Relaxed structures: Fm-3m SrO(100) on R-3m LiCoO2(10-14)

5 cells of SrO(100) on 4 of LiCoO2(10-14), with [031] along [4-40-1]; the film is strained by −2.0% and −2.6% in the plane and +1.5% along its normal. The learned potential PET-MAD placed the film on the substrate, for up to three pairs of terminations. DFT then relaxed up to 6 Å on each side of the interface, with the rest of the substrate held and the rest of the film rigid, and the same atoms of each slab alone.

The interface (36 Co, 36 Li, 107 O and 35 Sr atoms), relaxed in r2SCAN+rVV10:
214
Lattice="5.6061 5.641 0 -5.6061 5.641 0 0 0 48" pbc="T T F"
Li 0.001 0.209 6.886
O -1.399 1.705 6.887
O 1.403 1.705 6.887
Li 0.001 5.85 6.886
Li 2.804 5.85 6.886
Li -2.802 5.85 6.886
O -1.399 7.346 6.887
O 1.403 7.346 6.887
Co -2.802 2.945 6.991
Co 0.001 2.945 6.991
Co 2.804 2.945 6.991
O -4.203 4.269 7.005
O -1.4 4.269 7.005
O 1.403 4.269 7.005
O 4.206 4.269 7.005
Co 0.001 8.586 6.991
O -2.803 3.083 8.817
O 0 3.083 8.817
O 2.803 3.083 8.817
O 0 8.724 8.817
Li -1.404 1.497 8.894
Li 1.399 1.497 8.894
Co -4.205 4.366 8.924
Co -1.401 4.366 8.924
Co 1.402 4.366 8.924
Co 4.205 4.366 8.924
Li -1.404 7.138 8.894
Li 1.399 7.138 8.894
O 0.001 0.011 9.02
O -2.802 5.653 9.02
O 0.001 5.652 9.02
O 2.804 5.652 9.02
Co 0 0.104 10.928
Li -2.803 2.925 10.928
Li 0 2.925 10.928
Li 2.803 2.925 10.928
O -4.205 4.445 10.851
O -1.401 4.445 10.851
O 1.401 4.445 10.851
O 4.205 4.445 10.851
Co -2.803 5.745 10.928
Co 0 5.745 10.928
Co 2.803 5.745 10.928
Li 0 8.566 10.928
O -4.205 7.046 11.005
O -1.401 7.046 11.005
O 1.402 7.046 11.005
O 4.205 7.046 11.005
O 0 0.197 12.839
O -2.803 5.838 12.839
O 0 5.838 12.839
O 2.803 5.838 12.839
Co -1.401 1.497 12.916
Co 1.401 1.497 12.916
Li -4.205 4.318 12.916
Li -1.401 4.318 12.916
Li 1.401 4.318 12.916
Li 4.205 4.318 12.916
Co -1.401 7.138 12.916
Co 1.401 7.138 12.916
O 0 2.798 12.993
O -2.803 8.439 12.993
O 0 8.439 12.993
O 2.803 8.439 12.993
O -1.401 1.59 14.827
O 1.401 1.59 14.827
O -1.401 7.231 14.827
O 1.402 7.231 14.827
Li 0 0.07 14.904
Co -2.803 2.89 14.904
Co 0 2.89 14.904
Co 2.803 2.89 14.904
Li -2.803 5.711 14.904
Li 0 5.711 14.904
Li 2.803 5.711 14.904
Co 0 8.531 14.904
O -1.401 4.191 14.981
O 1.401 4.191 14.981
O -1.401 9.832 14.981
O 1.401 9.832 14.981
O -2.803 2.983 16.816
O 0 2.983 16.816
O 2.803 2.983 16.816
O 0 8.623 16.816
Li -1.401 1.463 16.892
Li 1.401 1.462 16.892
Co -4.205 4.283 16.892
Co -1.401 4.283 16.892
Co 1.402 4.283 16.892
Co 4.205 4.283 16.892
Li -1.401 7.104 16.892
Li 1.401 7.104 16.892
O -2.803 5.583 16.969
O 0 5.584 16.969
O 2.803 5.583 16.969
O 0 11.225 16.969
Li 2.788 2.841 18.831
O -4.209 4.378 18.801
O -1.395 4.375 18.799
O 1.406 4.375 18.804
O 4.199 4.379 18.801
Li 0.017 8.495 18.837
Co -0.008 0.04 18.887
Li -0.016 2.839 18.899
Li -2.789 2.854 18.911
Co -2.801 5.67 18.869
Co 0.009 5.672 18.876
Co 2.801 5.683 18.894
O -1.396 6.963 18.917
O -4.214 6.971 18.959
O 1.411 6.98 18.978
O 4.199 6.987 19.009
O -0.013 0.12 20.785
Li 4.174 4.271 20.8
O -2.78 5.758 20.759
O 0.015 5.77 20.776
O 2.782 5.776 20.803
Co -1.383 7.06 20.819
Li 1.349 4.19 20.89
Li -4.148 4.256 20.9
Co -4.211 7.036 20.882
Co 1.41 7.088 20.906
O -2.812 8.312 20.896
O 0.011 8.349 20.912
Co -1.418 1.43 20.959
Li -1.372 4.166 20.986
O -0.001 2.691 21.075
O 2.809 8.37 21.075
Li 0.078 5.548 22.74
Li 2.716 5.516 22.732
Li 5.491 5.532 22.686
Li -2.654 5.592 22.702
O -1.352 7.175 22.701
Co -2.79 8.429 22.714
Co -0.031 8.574 22.726
O -4.149 7.057 22.789
O 1.351 7.225 22.842
O -1.474 9.736 22.759
O -1.452 1.467 22.899
O 1.348 9.828 22.912
O 1.442 3.999 22.978
O -1.334 4.104 23.027
Co 0.048 2.701 23.062
Co -2.843 2.906 23.064
O 0.256 2.301 25.074
O -3.004 3.159 25.104
Sr -4.168 5.544 25.236
Sr -0.816 4.488 25.441
Sr 3.698 6.622 25.403
Sr 2.573 3.376 25.526
Sr 0.304 7.739 25.498
O -2.005 6.698 25.65
O 1.447 5.573 25.704
O -0.72 10.06 25.673
O -4.165 5.558 28.047
O 3.703 6.734 28.042
Sr 0.321 2.163 28.067
Sr -3.053 3.308 28.053
O 2.531 3.295 28.07
O -0.823 4.382 28.063
Sr 1.441 5.563 28.111
Sr -1.937 6.679 28.077
O 0.342 7.82 28.07
Sr -0.787 10.078 28.081
O 0.318 2.173 30.672
O -3.046 3.301 30.672
Sr 2.56 3.301 30.672
Sr -0.803 4.43 30.672
Sr -4.167 5.558 30.672
O 1.439 5.558 30.672
O -1.925 6.686 30.672
Sr 3.682 6.686 30.672
Sr 0.318 7.814 30.672
O -0.803 10.071 30.672
Sr 0.318 2.173 33.284
Sr -3.046 3.301 33.284
O 2.56 3.301 33.284
O -0.803 4.43 33.284
O -4.167 5.558 33.284
Sr 1.439 5.558 33.284
Sr -1.925 6.686 33.284
O 3.682 6.686 33.284
O 0.318 7.814 33.284
Sr -0.803 10.071 33.284
O 0.318 2.173 35.896
O -3.046 3.301 35.896
Sr 2.56 3.301 35.896
Sr -0.803 4.43 35.896
Sr -4.167 5.558 35.896
O 1.439 5.558 35.896
O -1.925 6.686 35.896
Sr 3.682 6.686 35.896
Sr 0.318 7.814 35.896
O -0.803 10.071 35.896
Sr 0.318 2.175 38.508
Sr -3.046 3.303 38.508
O 2.561 3.303 38.501
O -0.803 4.431 38.501
O -4.167 5.559 38.501
Sr 1.439 5.559 38.508
Sr -1.924 6.688 38.508
O 3.682 6.687 38.501
O 0.318 7.815 38.501
Sr -0.803 10.072 38.508
O 0.319 2.169 41.014
O -3.044 3.298 41.014
O 1.44 5.554 41.014
O -1.923 6.682 41.014
O -0.802 10.067 41.014
Sr 2.561 3.301 41.1
Sr -0.803 4.43 41.1
Sr -4.167 5.558 41.1
Sr 3.682 6.686 41.1
Sr 0.318 7.814 41.1

The strained slab of Fm-3m SrO(100) alone (35 O and 35 Sr atoms), relaxed in r2SCAN+rVV10:
70
Lattice="5.6061 5.641 0 -5.6061 5.641 0 0 0 28.8" pbc="T T F"
Sr 2.565 3.307 6.607
Sr -0.799 4.435 6.607
Sr -4.162 5.563 6.606
Sr 3.686 6.691 6.606
Sr 0.322 7.819 6.607
O 0.322 2.177 6.672
O -3.041 3.305 6.672
O 1.444 5.562 6.672
O -1.92 6.69 6.672
O -0.799 10.075 6.672
Sr 0.322 2.178 9.188
Sr -3.041 3.307 9.188
O 2.565 3.307 9.161
O -0.799 4.435 9.161
O -4.162 5.563 9.161
Sr 1.443 5.563 9.189
Sr -1.92 6.691 9.189
O 3.686 6.691 9.161
O 0.322 7.819 9.161
Sr -0.799 10.076 9.188
O 0.323 2.179 11.789
O -3.041 3.307 11.789
Sr 2.565 3.307 11.789
Sr -0.799 4.435 11.789
Sr -4.162 5.563 11.789
O 1.444 5.563 11.789
O -1.92 6.691 11.789
Sr 3.686 6.691 11.789
Sr 0.323 7.82 11.789
O -0.799 10.076 11.789
Sr 0.323 2.179 14.4
Sr -3.041 3.307 14.4
O 2.565 3.307 14.4
O -0.799 4.435 14.4
O -4.162 5.563 14.4
Sr 1.444 5.563 14.4
Sr -1.92 6.691 14.4
O 3.686 6.691 14.4
O 0.323 7.82 14.4
Sr -0.799 10.076 14.4
O 0.323 2.179 17.012
O -3.041 3.307 17.012
Sr 2.565 3.307 17.012
Sr -0.799 4.435 17.012
Sr -4.162 5.563 17.012
O 1.444 5.563 17.012
O -1.92 6.691 17.012
Sr 3.686 6.691 17.012
Sr 0.323 7.82 17.012
O -0.799 10.076 17.012
Sr 0.322 2.18 19.624
Sr -3.041 3.309 19.624
O 2.565 3.308 19.617
O -0.798 4.436 19.617
O -4.162 5.564 19.617
Sr 1.444 5.565 19.624
Sr -1.92 6.693 19.624
O 3.687 6.693 19.617
O 0.323 7.821 19.617
Sr -0.799 10.078 19.624
O 0.324 2.175 22.131
O -3.04 3.303 22.131
O 1.445 5.559 22.131
O -1.919 6.688 22.131
O -0.797 10.072 22.131
Sr 2.565 3.307 22.217
Sr -0.798 4.435 22.217
Sr -4.162 5.563 22.217
Sr 3.687 6.691 22.217
Sr 0.323 7.82 22.217
